Relaxed structures: Hf3Ga on amorphous ZrO2

The learned potential PET-MAD made the oxide and the electrode by melting and quenching. DFT then relaxed the atoms toward forces of 0.1 eV/Å.

A periodic stack of oxide and electrode (Ga14Hf42O84Zr42), relaxed in r2SCAN:
182
Lattice="10.5 0 0 0 10.5 0 0 0 25.2557" pbc="T T T"
Zr 5.931 8.491 0.13
Zr 3.506 0.088 0.228
Zr 7.286 1.94 0.245
Zr 3.051 3.578 0.516
O 6.176 0.206 0.838
O 6.973 3.921 1.016
O 1.318 2.57 1.169
O 9.788 4.9 1.206
Zr 9.054 6.753 1.22
O 9.175 2.417 1.261
O 5.505 6.701 1.26
O 4.253 9.002 1.298
O 3.957 1.773 1.383
O 7.615 8.41 1.382
O 1.804 10.384 1.534
O 2.065 7.428 1.772
O 3.303 4.886 2.034
O 9.95 10.371 2.009
Zr 7.885 10.135 2.344
O 7.175 1.772 2.534
Zr 3.84 7.161 2.454
Zr 8.266 3.785 2.614
O 10.069 7.616 2.731
Zr 0.752 1.605 2.883
O 8.138 5.912 2.921
Zr 1.184 8.843 2.899
Zr 5.189 1.291 2.962
O 6.157 10.049 3.521
O 9.914 2.976 3.682
O 5.048 3.154 3.846
O 2.127 2.587 3.864
O 3.026 8.535 3.914
Zr 3.169 4.302 4.062
O 8.546 9.349 4.117
O 4.463 6.117 4.221
O 1.159 10.448 4.315
Zr 8.887 7.185 4.395
O 7.552 3.702 4.626
O 4.227 0.866 4.726
O 1.701 5.347 4.791
O 7.064 7.508 5.277
O 0.237 7.997 5.271
Zr 6.909 9.634 5.434
O 9.514 5.654 5.534
Zr 3.231 9.92 5.475
Zr 9.39 3.553 5.574
Zr 5.828 3.067 5.715
O 6.763 1.244 5.904
Zr 5.246 6.784 5.986
O 5.021 8.963 6.082
O 9.843 1.541 6.17
O 3.635 3.64 6.157
Zr 0.113 9.909 6.237
Zr 0.902 6.245 6.385
O 8.61 9.808 6.649
O 1.944 0.56 6.744
O 5.899 4.92 6.718
O 3.25 6.504 6.731
Zr 1.939 2.619 6.933
O 0.421 4.011 6.916
O 8.179 3.386 7.301
Hf 8.178 1.308 7.461
Hf 3.952 4.736 8.043
Hf 5.323 9.681 8.235
Hf 3.031 7.648 8.446
Hf 8.308 9.089 8.614
Hf 2.627 0.072 8.743
Hf 6.824 4.353 8.668
Ga 0.442 8.52 8.688
Ga 4.902 1.968 8.777
Hf 9.802 3.706 8.904
Ga 5.94 7.067 8.963
Ga 1.188 5.699 9.272
Hf 10.289 0.862 9.84
Hf 2.252 2.849 9.948
Hf 8.936 6.351 9.977
Hf 7.28 0.912 10.357
Ga 3.225 5.815 10.698
Ga 6.861 8.628 10.843
Ga 5.013 3.581 10.881
Hf 4.09 8.579 11.023
Hf 1.095 7.89 11.324
Hf 7.924 3.78 11.491
Hf 5.992 6.047 11.632
Hf 0.397 4.744 11.754
Hf 4.593 0.979 11.901
Hf 1.739 0.281 11.985
Hf 9.181 9.707 12.046
Ga 2.562 3.027 12.649
Hf 10.07 2.02 12.756
Hf 8.703 6.822 12.884
Ga 7.309 1.118 13.258
Hf 3.495 5.668 13.5
Hf 6.207 8.447 13.487
Hf 3.084 8.897 13.661
Ga 0.82 6.558 13.811
Hf 5.285 3.1 14.174
Hf 8.681 3.925 14.503
Hf 0.507 9.256 14.633
Hf 6.474 5.779 14.658
Hf 2.754 1.357 14.765
Hf 5.298 0.002 15.004
Hf 1.199 3.998 15.067
Ga 4.367 7.382 15.46
Hf 8.221 9.535 15.506
Hf 10.23 1.431 15.884
Hf 9.257 6.725 15.913
Ga 7.444 1.658 15.971
Hf 1.849 6.954 16.242
Ga 6.59 3.803 16.628
Hf 3.865 4.732 16.575
Hf 2.905 9.731 16.875
Hf 4.923 1.727 17.336
Ga 6.874 6.004 17.548
Hf 5.726 8.462 17.455
Hf 2.008 2.174 17.558
O 10.498 6.934 17.632
Hf 10.444 9.04 17.737
Zr 0.462 4.892 17.999
O 2.491 5.75 18.026
O 3.811 3.286 18.217
Zr 7.607 0.197 18.617
O 3.941 9.061 18.634
O 5.56 0.826 19.053
O 8.301 1.979 19.242
O 1.438 3.359 19.204
O 6.632 8.897 19.234
O 9.435 4.314 19.25
Zr 2.859 7.347 19.299
O 9.277 9.568 19.361
Zr 7.273 3.767 19.535
O 1.234 8.517 19.626
Zr 10.173 2.607 20.014
Zr 7.69 7.335 19.992
Zr 3.879 0.184 20.134
Zr 3.268 4.115 20.087
O 4.309 6.003 20.146
O 1.784 5.688 20.531
O 5.583 3.414 20.645
O 7.641 5.403 20.795
O 3.179 2.131 20.969
Zr 0.055 9.373 21.044
O 9.131 7.838 21.332
O 4.119 8.785 21.266
O 10.337 1.003 21.355
O 8.543 2.954 21.513
O 6.393 7.537 21.522
O 7.647 0.001 21.622
O 2.053 10.3 21.589
O 5.054 0.703 21.747
O 0.88 3.441 21.858
Zr 4.951 6.103 22.119
O 3.626 4.364 22.159
Zr 6.046 9.472 22.279
Zr 1.714 1.694 22.497
Zr 4.945 2.635 22.52
Zr 1.485 5.499 22.487
O 0.932 7.84 22.455
Zr 8.297 4.605 22.595
Zr 8.71 1.159 22.816
Zr 2.745 8.723 22.819
O 3.132 6.717 22.899
O 6.29 4.71 23.011
O 9.944 5.72 23.006
O 9.848 9.759 23.119
Zr 9.134 7.792 23.405
O 6.565 1.841 23.576
O 7.305 8.826 23.787
O 3.284 1.805 23.862
O 4.586 9.53 23.943
O 0.303 1.582 24.049
O 5.382 6.973 24.006
O 8.664 3.189 24.073
O 1.953 9.874 24.325
O 1.651 4.375 24.471
O 8.002 6.285 24.649
O 4.687 3.919 24.729
O 8.598 0.508 24.906
Zr 6.065 5.339 25.091
Zr 10.383 3.446 25.182
O 10.057 8.173 25.212
Zr 0.043 10.236 25.182

A periodic stack of oxide and electrode (Ga14Hf42O84Zr42), relaxed in r2SCAN:
182
Lattice="10.5 0 0 0 10.5 0 0 0 25.1912" pbc="T T T"
Zr 8.161 2.401 0.05
Zr 6.36 6.423 0.084
Zr 2.415 5.546 0.202
Zr 3.269 9.18 0.219
O 0.44 1.226 0.284
Zr 2.198 2.271 0.574
O 6.185 1.869 0.675
O 6.811 4.448 0.876
O 8.344 0.468 1.011
O 3.133 0.567 1.058
O 4.543 5.84 1.147
O 8.146 6.634 1.101
O 2.527 7.433 1.125
O 6.647 8.658 1.158
O 0.565 5.632 1.524
Zr 5.155 3.611 1.616
O 9.508 8.89 1.732
Zr 5.985 0.041 1.784
O 2.739 4.031 1.766
O 8.709 2.799 2.047
Zr 9.085 4.942 1.998
Zr 10.227 0.429 2.103
Zr 0.618 7.571 2.345
O 4.242 9.191 2.364
O 1.351 9.626 2.369
O 1.434 1.827 2.538
O 4.761 1.656 2.716
Zr 4.081 7.181 2.833
Zr 7.804 7.957 2.919
O 6.135 6.802 3.142
Zr 2.929 0.368 3.254
O 9.484 6.747 3.27
O 7.058 9.917 3.363
Zr 1.688 3.722 3.49
O 5.071 4.05 3.589
O 10.27 3.981 3.584
O 2.1 7.077 3.628
O 9.775 0.908 3.955
O 7.713 4.559 3.989
Zr 8.686 2.715 4.278
O 2.848 2.396 4.537
O 4.671 0.134 4.708
Zr 4.979 2.219 4.797
Zr 6.018 5.477 4.831
O 4.241 6.626 4.792
O 6.967 1.692 4.893
O 7.752 8.113 5.032
O 1.964 10.307 4.968
O 2.051 4.732 5.195
Zr 6.872 9.981 5.527
Zr 2.069 6.725 5.685
Zr 0.237 0.419 6.038
O 9.707 2.496 6.036
O 4.932 3.924 6.072
O 8.816 10.202 6.292
Zr 9.371 7.98 6.387
Zr 3.541 9.966 6.396
O 0.238 6.427 6.475
Hf 2.894 3.533 6.614
O 3.777 1.622 6.703
O 5.418 9.091 6.694
O 6.532 5.859 6.774
O 2.73 8.062 7.105
Hf 9.266 2.848 7.955
Hf 5.569 4.421 8.022
Hf 7.432 6.87 8.342
Hf 0.068 5.633 8.351
Hf 8.731 10.225 8.487
Ga 6.546 1.734 8.617
Hf 3.513 6.708 8.579
Hf 1.546 9.167 8.626
Hf 5.718 9.494 8.726
Hf 3.645 1.258 8.775
Ga 0.731 1.362 9.069
Hf 2.357 4.005 9.524
Ga 9.74 7.949 9.463
Ga 7.654 4.157 9.849
Hf 5.035 3.191 10.739
Hf 5.575 6.164 10.673
Hf 8.325 1.5 10.842
Hf 3.769 8.692 10.826
Hf 10.342 3.636 10.9
Hf 1.375 6.764 11
Ga 8.693 6.07 11.174
Hf 7.388 8.616 11.202
Hf 10.436 10.05 11.21
Hf 2.484 1.531 11.612
Hf 5.487 0.604 11.7
Hf 7.398 3.271 12.842
Hf 2.003 4.282 12.767
Ga 9.882 7.791 12.763
Ga 3.402 6.747 13.051
Hf 1.993 9.222 13.105
Hf 7.982 0.039 13.361
Hf 10.485 1.884 13.377
Hf 9.676 4.936 13.638
Hf 6.115 5.953 13.642
Hf 5.406 8.922 13.666
Hf 4.447 3.179 13.78
Ga 8.037 7.951 14.481
Ga 10.275 9.644 14.669
Hf 2.578 0.955 15.136
Hf 0.783 6.809 15.203
Ga 8.306 2.086 15.294
Hf 5.639 0.99 15.435
Ga 1.496 3.66 15.412
Hf 3.327 8.326 15.539
Hf 3.773 5.417 15.69
Hf 6.475 4.048 15.867
Ga 8.591 5.779 16.018
Ga 10.496 1.332 16.223
Hf 6.144 7.416 16.533
Hf 8.092 10.044 16.565
Hf 3.953 2.844 17.114
Ga 9.388 7.782 17.113
Hf 1.032 9.438 17.147
Hf 4.064 10.169 17.792
Zr 6.641 1.686 18.219
O 3.466 4.918 18.197
Hf 3.471 7.096 18.185
O 7.544 3.597 18.323
O 5.607 6.933 18.604
O 7.873 10.495 18.572
Zr 5.735 4.865 18.776
O 4.979 2.864 19.051
O 0.583 10.165 19.13
O 0.317 3.028 19.27
O 5.455 0.29 19.374
O 1.978 6.747 19.539
O 3.978 8.666 19.488
O 9.982 5.291 19.613
Zr 6.148 8.785 19.63
Zr 1.564 4.764 19.673
O 8 7.86 19.765
Zr 9.205 9.627 19.844
Zr 8.851 3.464 19.895
O 2.897 0.413 20.1
Zr 2.002 8.89 20.197
Zr 1.066 1.458 20.329
O 7.283 5.174 20.316
O 2.673 2.983 20.51
O 9.346 1.291 20.613
Zr 4.444 1.639 20.599
O 6.961 2.478 20.8
Zr 8.926 6.445 20.813
O 10.403 8.046 20.829
O 4.771 5.231 20.998
O 7.566 9.828 21.289
O 5.518 8.001 21.531
O 1.273 4.868 21.723
O 0.968 10.155 21.714
O 8.847 4.22 21.928
Zr 6.377 4.22 22.001
O 2.513 7.764 21.96
Zr 7.834 1.151 22.147
O 5.316 0.535 22.229
O 0.861 2.288 22.187
O 4.582 2.965 22.323
Zr 4.174 6.638 22.327
Zr 2.577 3.487 22.64
O 9.497 6.62 22.759
Zr 0.632 8.011 22.883
Zr 5.932 9.168 23.131
Zr 10.231 4.807 23.409
O 6.088 5.579 23.427
Zr 0.658 0.668 23.471
O 6.849 2.677 23.49
O 9.257 1.658 23.566
O 3.316 5.264 23.572
O 2.698 1.557 23.747
O 9.873 9.384 23.766
O 7.313 0.01 23.89
Zr 5.042 1.669 24.028
O 7.271 7.878 23.968
O 4.549 7.812 24.138
O 0.977 6.453 24.184
O 1.826 9.375 24.155
O 1.393 3.83 24.454
O 4.968 10.224 24.788
O 9.216 4.221 25.044
O 4.076 3.146 25.105
Zr 8.388 9.155 25.093

A periodic stack of oxide and electrode (Ga14Hf42O84Zr42), relaxed in r2SCAN:
182
Lattice="10.5 0 0 0 10.5 0 0 0 25.0832" pbc="T T T"
Zr 7.493 5.603 0.298
Zr 9.278 8.863 0.336
Zr 10.45 3.873 0.409
O 2.944 0.215 0.642
Zr 4.065 7.189 0.561
O 5.191 8.947 0.621
O 9.008 2.181 0.651
O 1.665 2.549 0.812
Zr 6.877 2.235 0.948
O 7.959 7.451 1.012
O 1.378 5.101 1.078
O 2.3 7.986 1.15
O 0.35 10.288 1.161
O 5.715 6.241 1.29
O 5.658 0.85 1.641
O 9.117 5.113 1.583
O 6.752 4.107 1.798
O 10.296 7.764 1.841
O 8.247 10.002 1.816
O 3.835 3.76 2.002
Zr 2.218 9.674 2.332
Zr 6.171 9.556 2.355
Zr 9.708 1.037 2.454
Zr 1.31 6.479 2.492
O 10.398 3.055 2.659
O 3.631 6.493 2.678
O 7.838 2.033 2.948
Zr 5.153 5.047 2.876
Zr 2.214 2.933 2.989
Zr 8.488 3.974 3.144
Zr 8.655 7.236 3.063
O 4.046 9.827 3.134
O 1.304 0.911 3.351
O 6.766 8.044 3.488
O 1.824 4.674 3.825
O 7.529 5.655 3.857
O 10.24 6.148 3.949
O 1.824 8.16 3.858
O 6.399 0.071 4.292
O 3.684 2.281 4.423
O 9.39 0.816 4.473
O 9.018 8.435 4.666
O 6.498 3.491 4.776
O 4.521 5.302 4.829
Zr 3.382 7.135 4.868
Zr 4.362 0.282 5.05
O 9.054 3.675 5.081
Zr 7.586 1.706 5.184
O 4.827 8.484 5.345
Zr 0.683 0.979 5.527
Zr 0.424 4.655 5.48
Zr 7.082 8.822 5.475
O 2.475 10.465 5.678
O 1.351 2.849 5.853
O 1.666 6.351 5.88
Zr 4.622 3.539 6.006
Zr 7.538 5.032 6.027
Zr 0.008 7.762 5.972
O 5.494 1.611 6.309
O 6.783 6.957 6.395
O 9.43 5.984 6.535
O 0.225 9.73 6.536
O 7.528 0.141 6.562
O 3.203 4.296 7.314
O 6.07 4.327 7.255
Hf 4.809 8.069 7.455
Hf 2.323 9.836 7.655
Hf 9.139 10.174 7.781
Ga 9.266 2.607 7.929
Hf 2.41 6.234 7.856
Hf 5.859 0.317 7.956
Hf 1.673 3.068 8.022
Hf 7.994 7.418 8.104
Hf 9.989 5.22 8.535
Hf 7.178 4.173 9.029
Ga 3.165 1.125 9.591
Hf 0.124 8.187 9.55
Ga 5.447 2.288 9.797
Ga 5.937 7.346 9.823
Hf 0.344 0.797 10.023
Ga 7.941 1.526 10.056
Hf 3.075 8.216 10.199
Hf 4.303 4.897 10.305
Hf 8.041 9.327 10.749
Hf 1.422 5.892 11.011
Hf 8.499 6.339 11.002
Hf 5.11 9.942 11.003
Hf 1.861 3.082 11.186
Hf 9.542 3.567 11.261
Ga 4.31 2.136 11.931
Hf 6.556 3.762 12.305
Hf 2.3 0.101 12.367
Hf 5.658 6.888 12.399
Hf 0.007 8.324 12.534
Ga 6.744 0.796 12.782
Hf 9.54 0.691 12.854
Hf 3.62 4.694 13.186
Hf 2.848 7.722 13.307
Hf 0.662 5.565 13.794
Hf 7.842 8.836 13.938
Ga 5.016 9.514 13.909
Hf 8.013 5.832 14.044
Hf 1.086 2.496 14.138
Ga 8.784 3.208 14.275
Hf 4.013 1.786 14.525
Hf 0.921 9.782 14.944
Ga 6.127 3.85 15.071
Hf 5.114 6.612 15.268
Hf 6.846 1.073 15.48
Ga 9.77 7.448 15.543
Ga 2.643 4.253 15.817
Ga 9.717 1.479 16.039
Hf 1.895 7.056 16.229
Ga 6.375 9.054 16.31
Hf 3.72 9.783 16.387
Hf 10.432 4.619 16.536
Hf 2.024 1.756 16.971
Hf 7.485 6.753 17.091
Hf 4.845 3.067 17.344
Hf 7.908 3.26 17.316
Hf 8.943 9.575 17.296
Zr 4.26 7.159 18.097
O 8.016 5.177 18.413
O 4.323 9.243 18.383
O 2.175 6.851 18.483
O 0.311 4.776 18.558
O 10.448 9.172 18.623
O 3.228 2.429 18.734
Zr 2.376 4.446 18.694
O 4.341 5.026 18.656
O 6.289 7.113 18.869
O 6.243 3.189 19.05
O 8.124 10.427 19.17
O 8.892 2.651 19.315
Zr 3.446 0.412 19.351
Zr 6.345 9.171 19.436
Zr 6.166 5.196 19.589
Zr 10.161 0.466 19.84
Zr 0.92 7.893 19.846
O 5.516 0.593 19.865
Zr 9.363 4.652 19.986
Zr 7.238 1.651 20.138
O 2.389 9.364 20.218
O 1.206 1.582 20.544
O 10.062 6.548 20.762
O 2.457 4.384 20.872
O 4.91 8.467 20.945
O 7.585 4.872 21.05
O 0.018 9.328 21.071
O 7.457 8.577 21.203
O 5.166 5.705 21.355
O 8.8 0.75 21.584
O 10.236 4.08 21.687
O 1.971 7.127 21.806
O 7.034 2.47 22.011
Zr 1.463 2.99 21.995
Zr 3.158 8.94 22.1
Zr 9.035 9.222 22.372
Zr 3.424 5.643 22.476
Zr 6.326 4.303 22.636
Zr 0.131 6.014 22.728
Zr 6.077 8.092 22.695
O 4.389 3.881 22.94
O 4.866 9.882 23.067
O 1.928 9.949 23.26
Zr 8.486 1.794 23.443
O 1.66 4.73 23.377
O 4.092 7.49 23.375
O 2.589 2.057 23.478
O 6.638 6.178 23.599
O 10.047 7.818 23.583
O 0.041 2.435 23.69
O 7.593 8.819 23.82
O 9.643 10.49 23.975
O 9.508 5.207 24.19
O 7.364 3.658 24.329
O 6.979 0.936 24.404
Zr 1.211 0.774 24.508
O 3.68 5.491 24.679
Zr 4.771 0.363 24.801
Zr 3.308 3.523 24.883
O 4.936 2.423 25.017
